Relaxed point defects in Tm6BiO12 (R-3)

Each is one defect in a periodic cell, named by the atoms that it adds and removes. Nearby atoms may have rearranged, and its site needn't be the most stable one. Unless it was free, the lattice is the bulk crystal's, which may come from another functional.

One O vacancy (Bi4O47Tm24, net moment 1.9 μB), relaxed in r2SCAN:
75
Lattice="4.8739 8.4419 0 -14.6217 -8.4419 0 -24.3695 -14.0698 12.2032" pbc="T T T"
Bi -9.721 -0.017 0.02
Tm -7.135 -2.433 0.177
Tm -3.396 -1.056 0.203
Tm 0.83 3.446 0.211
O -5.597 -0.958 0.597
O -1.198 4.079 0.604
O 1.999 5.303 0.652
O -9.131 -1.738 1.04
O -13.401 -7.074 1.065
O -1.735 0.294 1.112
O -10.285 -3.96 2.013
O -5.992 1.463 2.043
O -2.869 2.417 2.175
O -18.268 -9.735 2.504
O -6.851 -2.506 2.454
O -13.907 -4.808 2.579
Tm -16.059 -4.442 2.86
Tm -12.309 -3.237 2.9
Tm -5.692 -0.675 2.864
Bi -4.747 2.828 3.088
Tm -16.989 -8.231 3.213
Tm -12.846 -6.632 3.184
Tm -8.91 -2.119 3.262
O -10.981 -1.622 3.644
O -7.744 -0.264 3.628
O -18.902 -7.39 4.095
O -11.406 -5.25 4.12
O -8.485 -4.199 4.107
O -15.697 -4.313 5.049
O -20.134 -9.583 5.057
O -12.804 -3.157 5.092
O -13.456 -6.781 5.35
O -16.468 -8.019 5.384
O -8.978 -1.829 5.528
Tm -22.1 -8.762 5.889
Tm -11.167 -1.752 5.919
Tm -15.386 -6.224 6.148
Bi -14.595 -2.814 6.107
Tm -22.936 -12.25 6.328
Tm -18.648 -7.737 6.308
Tm -12.01 -5.229 6.296
O -25.12 -12.173 6.713
O -20.72 -7.178 6.672
O -17.507 -5.891 6.744
O -21.255 -10.968 7.149
O -18.265 -9.822 7.099
O -13.99 -4.511 7.194
O -25.537 -9.788 8.126
O -22.581 -8.739 8.102
O -15.198 -6.674 8.227
O -26.331 -13.78 8.583
O -23.128 -12.486 8.597
O -18.735 -7.474 8.582
Tm -25.171 -11.896 8.981
Tm -20.94 -7.413 8.969
Tm -17.218 -5.972 9.029
Bi -24.342 -8.452 9.2
Tm -18.01 -9.458 9.332
Tm -28.393 -13.413 9.398
Tm -21.748 -10.901 9.353
O -20.218 -9.395 9.748
O -27.233 -11.529 9.777
O -15.825 -4.374 9.792
O -31.021 -16.557 10.201
O -28.029 -15.518 10.227
O -23.737 -10.177 10.209
O -32.296 -14.408 11.202
O -24.957 -12.359 11.211
O -20.674 -7.009 11.186
O -36.073 -19.414 11.63
O -32.862 -18.149 11.631
O -28.438 -13.115 11.675
Tm -34.915 -17.538 12.032
Tm -30.652 -13.051 12.037
Tm -26.915 -11.616 12.055
